Relaxed surfaces of Ba2HfO4 (I4/mmm)

Miller indices refer to the conventional cell with roughly a = 4.2 Å, c = 13.3 Å. A slab's termination, or an adsorbate's site, needn't be the most stable one. Unless it was free, the lattice is the bulk crystal's, which may come from another functional.

A (110) slab (8 Ba, 4 Hf and 16 O atoms), relaxed in r2SCAN:
28
Lattice="5.892 0 0 -2.946 6.7412 0 0 0 27.5839" pbc="T T F"
O 1.837 0 8.323
Hf 0.227 0 9.423
O -0.191 2.013 9.384
Ba 3.025 2.046 9.353
Ba 0.079 4.695 9.353
O 2.755 4.728 9.384
O 4.242 0 10.693
O 1.286 0 11.064
Hf 2.98 0 12.302
Ba -0.024 1.997 12.336
O 2.913 2.105 12.291
O -0.033 4.636 12.291
Ba 2.922 4.744 12.336
O 4.494 0 13.692
O 1.548 0 13.892
Ba 2.922 1.997 15.248
Ba -0.024 4.744 15.248
Hf 0.035 0 15.282
O -0.033 2.105 15.293
O 2.913 4.636 15.293
O 4.232 0 16.52
O 1.296 0 16.891
Hf 3.173 0 18.161
Ba 0.079 2.046 18.231
O 2.755 2.013 18.2
O -0.191 4.728 18.2
Ba 3.025 4.695 18.231
O 4.783 0 19.261

A (101) slab (16 Ba, 8 Hf and 32 O atoms), relaxed in r2SCAN:
56
Lattice="7.3568 0 0 2.3594 7.9915 0 0 0 31.7221" pbc="T T F"
O 3.195 7.715 8.011
Ba 2.911 1.108 8.585
Ba 4.206 5.453 8.648
O 5.283 0.556 9.508
O 3.032 3.416 9.646
O 6.543 4.608 9.565
Hf 7.229 0.017 9.704
O 7.937 2.005 9.942
Hf 8.409 4.028 9.999
O 1.831 5.949 9.959
O 4.31 7.432 10.58
Ba 5.487 2.65 11.178
Ba 6.734 6.731 11.317
O 6.781 0.174 11.898
O 8.219 4.082 11.947
Ba 1.745 1.493 12.471
Ba 3.031 5.768 12.488
O 5.481 4.843 13.148
O 4.243 0.96 13.282
Hf 6.159 0.36 13.846
O 6.814 2.33 13.872
Hf 7.367 4.328 13.898
O 7.926 6.343 13.869
O 3.114 7.726 14.457
O 1.915 3.822 14.621
Ba 4.338 3.056 15.251
Ba 5.541 7.06 15.305
O 6.72 4.526 15.841
O 5.634 0.515 15.881
Ba 1.816 5.972 16.417
Ba 0.66 1.985 16.471
O 3.083 1.219 17.101
O 4.243 5.306 17.265
Hf 4.987 0.713 17.824
O 5.54 2.71 17.85
Hf 6.195 4.681 17.876
O 6.788 6.689 17.853
O 8.112 4.081 18.44
O 6.873 0.198 18.574
Ba 4.325 7.264 19.234
Ba 3.253 3.548 19.251
O 4.135 0.958 19.776
O 5.573 4.867 19.824
Ba 7.98 6.301 20.406
Ba 6.868 2.391 20.544
O 3.047 5.6 21.142
Hf 3.945 1.012 21.723
O 4.417 3.036 21.78
O 5.525 7.083 21.763
Hf 5.126 5.023 22.018
O 1.965 1.624 22.076
O 5.811 0.432 22.157
O 7.072 4.485 22.214
Ba 2.087 3.933 23.137
Ba 3.151 7.579 23.075
O 4.162 5.317 23.711

A (211) slab (24 Ba, 12 Hf and 48 O atoms), relaxed in r2SCAN:
84
Lattice="9.316 0 0 -3.7264 13.6105 0 0 0 26.8739" pbc="T T F"
O -1.918 13.488 8.069
O 2.671 5.162 8.212
O 3.209 8.81 8.328
Ba 0.004 4.699 8.361
Ba 2.849 11.556 8.414
Ba 3.055 1.92 8.718
O 0.277 2.211 8.877
O 7.321 6.618 8.902
Hf 2.701 6.997 8.912
O 0.971 13.474 8.879
Hf 0.126 0.151 9.003
O 5.298 11.658 9.137
Ba 5.668 9.024 9.452
O 7.459 0.259 9.708
O 0.94 7.016 9.719
Ba -0.882 11.884 9.906
Ba 5.671 4.956 10.112
O 5.431 2.397 10.519
O 3.819 6.901 10.507
O -1.068 9.198 10.484
Hf 5.604 0.361 10.565
Hf -1.011 7.147 10.553
O 0.887 0.144 10.806
O -0.815 4.951 10.881
O 2.003 11.758 10.91
Ba 8.427 2.372 11.369
Ba 1.774 9.225 11.432
O 3.732 0.31 11.625
O 6.524 7.125 11.607
Ba 1.792 5.212 11.934
Ba 4.629 12.035 11.859
O 4.647 9.349 12.029
O 1.798 2.602 12.4
O 6.572 0.489 12.545
O -0.026 7.299 12.472
Hf 4.667 7.311 12.515
Hf 1.927 0.52 12.565
O 4.646 5.218 12.726
O -1.87 12.046 12.95
Ba 4.634 2.585 13.142
Ba -1.873 9.4 13.168
O 2.768 7.448 13.313
O 0.026 0.632 13.561
Ba 7.477 5.495 13.732
Ba 0.941 12.292 13.706
O 0.939 9.645 13.924
O 7.464 2.863 14.148
Hf 0.868 7.56 14.309
O 5.538 7.591 14.329
O 2.821 0.782 14.402
Hf 7.444 0.77 14.359
O 0.997 5.478 14.474
O 3.737 12.342 14.845
Ba 1.002 2.868 14.94
Ba 3.755 9.656 15.015
O -0.937 7.771 15.249
O 5.587 0.956 15.267
Ba -2.705 12.466 15.442
Ba 3.684 5.708 15.504
O 3.61 3.13 15.993
O 6.381 9.934 15.964
O 1.908 7.936 16.068
Hf 3.805 0.934 16.321
Hf 6.507 7.72 16.308
O 8.291 1.18 16.367
O 6.68 5.683 16.355
O 0.136 12.493 16.39
Ba 6.439 3.125 16.762
Ba -0.05 9.807 16.968
O 1.855 1.065 17.155
O 4.652 7.822 17.166
Ba 2.716 12.667 17.422
O 3.086 10.033 17.737
Hf 2.668 7.93 17.871
Hf 0.094 1.084 17.962
O 4.79 1.462 17.972
O 2.518 5.869 17.997
O -1.903 8.217 17.995
Ba -0.261 6.161 18.156
Ba 2.791 3.381 18.513
Ba 5.535 10.135 18.46
O 5.176 12.881 18.546
O 0.123 2.919 18.662
O 0.986 8.203 18.805
